Relaxed structures: Fm-3m Pd(100) on I4/mmm Y2BiO2(101)

11 cells of Pd(100) on 3 of Y2BiO2(101), with [001] along [010]; the film is strained by −1.1% and −2.4% in the plane and +2.7% along its normal. The learned potential PET-MAD placed the film on the substrate, for up to three pairs of terminations. DFT then relaxed up to 6 Å on each side of the interface, with the rest of the substrate held and the rest of the film rigid, and the same atoms of each slab alone.

The interface (Bi12O24Pd66Y24), relaxed in r2SCAN+rVV10:
126
Lattice="3.8552 0 0 -1.9276 20.9172 0 0 0 40.32" pbc="T T F"
O -0.004 0.624 7.334
O 1.924 7.597 7.334
O -0.004 14.569 7.334
Y 1.923 1.561 7.785
Y -0.004 8.534 7.785
Y 1.923 15.506 7.785
Y 1.925 6.002 8.976
Y -0.003 12.975 8.976
Y 1.925 19.947 8.976
O 1.924 0.056 9.249
O -0.003 7.028 9.249
O 1.924 14 9.249
Bi -0.013 3.346 9.874
Bi 1.914 10.319 9.874
Bi -0.013 17.291 9.874
O 1.926 6.5 11.094
O -0.002 13.472 11.094
O 1.926 20.445 11.094
Y 1.925 0.586 11.489
Y -0.003 7.558 11.489
Y 1.925 14.531 11.489
Y 1.928 4.825 12.628
Y 0 11.798 12.628
Y 1.928 18.77 12.628
O 0 5.884 12.933
O 1.928 12.857 12.933
O 0 19.829 12.933
Bi 0 2.132 13.859
Bi 1.928 9.104 13.859
Bi 0 16.076 13.859
O 1.928 5.351 14.785
O 0 12.324 14.785
O 1.928 19.296 14.785
Y 0 6.41 15.09
Y 1.928 13.383 15.09
Y 0 20.355 15.09
Y 1.928 3.724 16.342
Y 0 10.761 16.437
Y 1.928 17.721 16.362
O 0 4.808 16.622
O 1.927 11.802 16.643
O 0 18.776 16.6
Bi 0.001 15.171 17.315
Bi 0 1.125 17.549
Bi 1.926 8.088 18.058
O 1.928 4.17 18.536
O 1.927 18.297 18.492
O 0 11.523 18.557
Y 1.927 12.604 18.703
Y 0 19.367 18.704
Y 0 5.172 18.799
O 0 17.976 20.331
Y 1.929 2.781 20.406
O 0.001 3.713 20.398
O 1.927 11.41 20.5
Y 1.928 17.114 20.466
Y 0 10.51 20.612
Bi 0 14.388 21.199
Bi -0.002 7.16 21.301
Bi 1.926 20.57 21.296
Pd -0.001 16.604 22.994
Pd -0.002 1.569 23.092
Pd -0.002 5.124 23.108
Pd 1.926 10.859 23.116
Pd 1.927 14.659 23.089
Pd 1.927 18.48 23.108
Pd 1.926 3.334 23.199
Pd 1.926 7.076 23.182
Pd -0.001 9.05 23.152
Pd -0.001 12.656 23.184
Pd -0.002 20.471 23.175
Pd -0.001 14.709 25.103
Pd 1.927 16.589 25.107
Pd -0.001 18.469 25.104
Pd 1.926 20.417 25.139
Pd 1.926 1.411 25.175
Pd -0.002 3.302 25.194
Pd 1.926 5.199 25.183
Pd -0.002 7.079 25.17
Pd 1.926 8.994 25.169
Pd -0.001 10.873 25.185
Pd 1.926 12.785 25.164
Pd 1.926 14.707 27.149
Pd -0.001 16.596 27.143
Pd 1.926 18.493 27.134
Pd -0.001 1.37 27.174
Pd 1.926 3.288 27.178
Pd -0.002 5.202 27.183
Pd 1.926 7.098 27.176
Pd -0.001 8.98 27.175
Pd 1.926 10.897 27.17
Pd -0.001 12.817 27.159
Pd -0.002 20.385 27.151
Pd 1.926 1.385 29.16
Pd -0.002 3.287 29.16
Pd 1.926 5.189 29.16
Pd -0.002 7.09 29.16
Pd 1.926 8.992 29.16
Pd -0.002 10.893 29.16
Pd 1.926 12.795 29.16
Pd -0.002 14.697 29.16
Pd 1.926 16.598 29.16
Pd -0.002 18.5 29.16
Pd 1.926 20.401 29.16
Pd -0.007 1.38 31.148
Pd 1.921 3.282 31.148
Pd -0.007 5.183 31.148
Pd 1.921 7.085 31.148
Pd -0.006 8.986 31.148
Pd 1.921 10.888 31.148
Pd -0.007 12.79 31.148
Pd 1.921 14.691 31.148
Pd -0.006 16.593 31.148
Pd 1.921 18.494 31.148
Pd -0.007 20.396 31.148
Pd 1.92 1.38 33.126
Pd -0.008 3.282 33.126
Pd 1.92 5.184 33.126
Pd -0.008 7.085 33.126
Pd 1.92 8.987 33.126
Pd -0.007 10.888 33.126
Pd 1.92 12.79 33.126
Pd -0.008 14.691 33.126
Pd 1.92 16.593 33.126
Pd -0.008 18.495 33.126
Pd 1.92 20.396 33.126

The strained slab of Fm-3m Pd(100) alone (Pd66), relaxed in r2SCAN+rVV10:
66
Lattice="3.8552 0 0 -1.9276 20.9172 0 0 0 23.04" pbc="T T F"
Pd -0.003 1.395 6.566
Pd 1.924 3.295 6.566
Pd -0.003 5.194 6.566
Pd 1.924 7.097 6.564
Pd -0.004 9.001 6.564
Pd 1.924 10.902 6.567
Pd -0.004 12.803 6.564
Pd 1.924 14.704 6.565
Pd -0.003 16.606 6.565
Pd 1.924 18.508 6.564
Pd -0.003 20.41 6.564
Pd 1.924 1.393 8.54
Pd -0.004 3.295 8.543
Pd 1.924 5.197 8.54
Pd -0.004 7.098 8.538
Pd 1.924 8.999 8.54
Pd -0.004 10.902 8.541
Pd 1.924 12.803 8.54
Pd -0.004 14.704 8.54
Pd 1.924 16.606 8.54
Pd -0.004 18.508 8.539
Pd 1.924 20.409 8.538
Pd -0.004 1.392 10.528
Pd 1.923 3.295 10.528
Pd -0.004 5.198 10.528
Pd 1.923 7.098 10.527
Pd -0.004 8.999 10.527
Pd 1.923 10.901 10.528
Pd -0.004 12.803 10.528
Pd 1.923 14.705 10.528
Pd -0.004 16.606 10.527
Pd 1.923 18.508 10.527
Pd -0.004 20.408 10.527
Pd 1.923 1.393 12.51
Pd -0.004 3.295 12.51
Pd 1.923 5.196 12.51
Pd -0.004 7.098 12.51
Pd 1.923 8.999 12.51
Pd -0.004 10.901 12.51
Pd 1.923 12.802 12.51
Pd -0.004 14.704 12.51
Pd 1.923 16.605 12.51
Pd -0.004 18.507 12.51
Pd 1.923 20.409 12.51
Pd -0.009 1.388 14.498
Pd 1.918 3.289 14.498
Pd -0.009 5.191 14.498
Pd 1.918 7.092 14.498
Pd -0.009 8.994 14.498
Pd 1.918 10.895 14.498
Pd -0.009 12.797 14.498
Pd 1.918 14.699 14.498
Pd -0.009 16.6 14.498
Pd 1.918 18.502 14.498
Pd -0.009 20.403 14.498
Pd 1.918 1.388 16.476
Pd -0.01 3.289 16.476
Pd 1.918 5.191 16.476
Pd -0.01 7.093 16.476
Pd 1.918 8.994 16.476
Pd -0.01 10.896 16.476
Pd 1.918 12.797 16.476
Pd -0.01 14.699 16.476
Pd 1.918 16.6 16.476
Pd -0.01 18.502 16.476
Pd 1.918 20.403 16.476

The interface (Bi12O24Pd66Y24), relaxed in r2SCAN+rVV10:
126
Lattice="3.8552 0 0 -1.9276 20.9172 0 0 0 40.32" pbc="T T F"
Y 1.929 5.435 7.341
O 0 6.401 7.284
Y 0.001 12.407 7.341
O 1.927 13.373 7.284
Y 1.929 19.38 7.341
O -0.001 20.346 7.284
Bi -0.004 2.951 8.605
Bi 1.924 9.923 8.605
Bi -0.004 16.895 8.605
O 1.927 6.26 9.263
O -0.001 13.233 9.263
O 1.927 20.205 9.263
Y 1.925 0.347 9.425
Y -0.003 7.319 9.425
Y 1.925 14.292 9.425
Y 1.927 4.755 10.916
Y -0.001 11.728 10.916
Y 1.927 18.7 10.916
O -0.001 5.885 11.134
O 1.927 12.857 11.134
O -0.001 19.83 11.134
Bi 0 2.132 12.085
Bi 1.928 9.104 12.085
Bi 0 16.076 12.085
O 1.928 5.351 13.012
O 0 12.324 13.012
O 1.928 19.296 13.012
Y 0 6.41 13.316
Y 1.928 13.383 13.316
Y 0 20.355 13.316
Y 1.928 3.76 14.559
Y 0 10.732 14.559
Y 1.928 17.704 14.559
O 0 4.819 14.864
O 1.928 11.791 14.864
O 0 18.763 14.864
Bi 0 1.043 15.75
Bi 1.928 7.988 15.855
Bi 0 14.97 15.94
O 1.927 4.364 16.711
O 0 11.333 16.735
O 1.928 18.378 16.688
Y 0 19.39 16.94
Y 0 5.307 17.023
Y 1.927 12.283 17.036
Y 1.927 2.563 17.988
Y 0 9.585 18.091
Y 1.927 16.74 18.146
O 0 3.591 18.54
O 0 17.832 18.536
O 1.927 10.608 18.676
O 1.927 2.172 20.064
O 0 9.028 20.14
O 1.927 16.903 20.25
Y -0.001 2.923 20.784
Y -0.001 17.744 20.823
Y 1.928 9.591 20.951
Bi 1.928 5.699 21.228
Bi 0.002 14.387 21.377
Bi 1.928 20.492 21.354
Pd 1.928 3.345 23.135
Pd 0 5.271 23.11
Pd 1.929 18.386 23.202
Pd 0 20.355 23.239
Pd 0 1.466 23.252
Pd 1.928 7.308 23.257
Pd 0.001 9.07 23.334
Pd 1.929 10.87 23.348
Pd 0.001 12.599 23.273
Pd 1.929 14.566 23.267
Pd 0.001 16.492 23.271
Pd 1.928 1.412 25.23
Pd 0 3.319 25.213
Pd 1.928 5.197 25.183
Pd 0.001 18.454 25.249
Pd 1.928 20.378 25.235
Pd 0 7.078 25.268
Pd 1.929 12.767 25.335
Pd 0.001 14.639 25.29
Pd 1.929 16.556 25.261
Pd 1.928 8.98 25.357
Pd 0.001 10.877 25.369
Pd 0.001 1.377 27.251
Pd 1.927 3.285 27.252
Pd 0 5.163 27.264
Pd 1.928 7.032 27.281
Pd 0.001 8.941 27.319
Pd 1.928 10.881 27.335
Pd 0.001 12.792 27.315
Pd 1.929 14.692 27.305
Pd 0.001 16.583 27.275
Pd 1.928 18.489 27.267
Pd 0.001 20.394 27.264
Pd 1.928 1.367 29.282
Pd 0 3.268 29.282
Pd 1.928 5.17 29.282
Pd 0 7.071 29.282
Pd 1.928 8.973 29.282
Pd 0 10.874 29.282
Pd 1.928 12.776 29.282
Pd 0 14.678 29.282
Pd 1.928 16.579 29.282
Pd 0 18.481 29.282
Pd 1.928 20.382 29.282
Pd -0.004 1.361 31.27
Pd 1.923 3.263 31.27
Pd -0.004 5.164 31.27
Pd 1.923 7.066 31.27
Pd -0.004 8.967 31.27
Pd 1.923 10.869 31.27
Pd -0.004 12.771 31.27
Pd 1.923 14.672 31.27
Pd -0.004 16.574 31.27
Pd 1.923 18.475 31.27
Pd -0.004 20.377 31.27
Pd 1.922 1.361 33.248
Pd -0.005 3.263 33.248
Pd 1.922 5.165 33.248
Pd -0.005 7.066 33.248
Pd 1.922 8.968 33.248
Pd -0.005 10.869 33.248
Pd 1.922 12.771 33.248
Pd -0.005 14.672 33.248
Pd 1.922 16.574 33.248
Pd -0.005 18.476 33.248
Pd 1.922 20.377 33.248

The interface (Bi12O24Pd66Y24), relaxed in r2SCAN+rVV10:
126
Lattice="3.8552 0 0 -1.9276 20.9172 0 0 0 38.4" pbc="T T F"
Bi -0.009 3.973 6.731
Bi 1.919 10.945 6.731
Bi -0.009 17.917 6.731
O -0.005 0.376 6.878
O 1.923 7.349 6.878
O -0.005 14.321 6.878
Y 1.92 1.336 7.149
Y -0.007 8.308 7.149
Y 1.92 15.281 7.149
Y 1.924 5.921 8.538
Y -0.004 12.894 8.538
Y 1.924 19.866 8.538
O 1.925 0.024 8.86
O -0.003 6.997 8.86
O 1.925 13.969 8.86
Bi 0.005 3.166 9.742
Bi 1.932 10.138 9.742
Bi 0.005 17.111 9.742
O 1.926 6.437 10.72
O -0.002 13.41 10.72
O 1.926 20.382 10.72
Y 1.923 0.524 11.036
Y -0.004 7.497 11.036
Y 1.923 14.469 11.036
Y 1.928 4.825 12.255
Y 0 11.798 12.255
Y 1.928 18.77 12.255
O 0 5.884 12.559
O 1.928 12.857 12.559
O 0 19.829 12.559
Bi 0 2.132 13.485
Bi 1.928 9.104 13.485
Bi 0 16.076 13.485
O 1.928 5.351 14.412
O 0 12.324 14.412
O 1.928 19.296 14.412
Y 0 6.41 14.716
Y 1.928 13.383 14.716
Y 0 20.355 14.716
Y 1.928 3.803 15.976
Y 0 10.832 16.017
Y 1.928 17.806 16.036
O 0 4.849 16.291
O 1.928 11.88 16.359
O 0.001 18.854 16.377
Bi 0 15.058 16.842
Bi 1.928 8.056 16.954
Bi 0.001 0.977 17.27
O 1.928 4.387 18.115
O 0 11.323 18.179
O 1.929 18.178 18.22
Y 0 5.379 18.487
Y 1.928 12.244 18.654
Y 0.001 19.098 18.716
Y 0 9.392 19.339
Y 1.929 16.244 19.371
Y 1.928 2.619 19.473
O 1.927 10.297 19.675
O 0.001 3.65 19.823
O 0.001 17.132 19.776
Pd 1.947 6.654 21.447
Pd 1.944 14.155 21.43
Pd 0.017 0.932 21.618
Pd 0.019 4.74 21.64
Pd 0.017 12.361 21.565
Pd 0.018 20.027 21.57
Pd 1.946 10.464 21.731
Pd 0.015 16.082 21.668
Pd 1.945 18.169 21.693
Pd 0.02 8.476 21.83
Pd 1.946 2.788 22.043
Pd 0.018 6.566 23.64
Pd 0.017 14.254 23.588
Pd 1.946 4.8 23.734
Pd 1.946 8.505 23.724
Pd 0.016 10.48 23.708
Pd 1.945 12.381 23.655
Pd 1.944 16.126 23.651
Pd 0.017 18.052 23.657
Pd 1.945 19.954 23.694
Pd 1.945 0.843 23.775
Pd 0.018 2.817 23.83
Pd 0.018 0.893 25.75
Pd 1.945 2.834 25.725
Pd 0.017 4.761 25.736
Pd 1.945 6.646 25.715
Pd 0.018 8.537 25.685
Pd 1.944 10.456 25.697
Pd 0.017 12.37 25.68
Pd 1.945 14.252 25.678
Pd 0.017 16.125 25.676
Pd 1.945 18.015 25.677
Pd 0.018 19.9 25.724
Pd 1.945 0.926 27.702
Pd 0.017 2.828 27.702
Pd 1.945 4.729 27.702
Pd 0.017 6.631 27.702
Pd 1.945 8.532 27.702
Pd 0.017 10.434 27.702
Pd 1.945 12.336 27.702
Pd 0.017 14.237 27.702
Pd 1.945 16.139 27.702
Pd 0.017 18.04 27.702
Pd 1.945 19.942 27.702
Pd 0.012 0.921 29.69
Pd 1.94 2.822 29.69
Pd 0.012 4.724 29.69
Pd 1.94 6.626 29.69
Pd 0.012 8.527 29.69
Pd 1.94 10.429 29.69
Pd 0.012 12.33 29.69
Pd 1.94 14.232 29.69
Pd 0.012 16.133 29.69
Pd 1.94 18.035 29.69
Pd 0.012 19.936 29.69
Pd 1.939 0.921 31.668
Pd 0.011 2.823 31.668
Pd 1.939 4.724 31.668
Pd 0.011 6.626 31.668
Pd 1.939 8.527 31.668
Pd 0.011 10.429 31.668
Pd 1.939 12.331 31.668
Pd 0.011 14.232 31.668
Pd 1.939 16.134 31.668
Pd 0.011 18.035 31.668
Pd 1.939 19.937 31.668
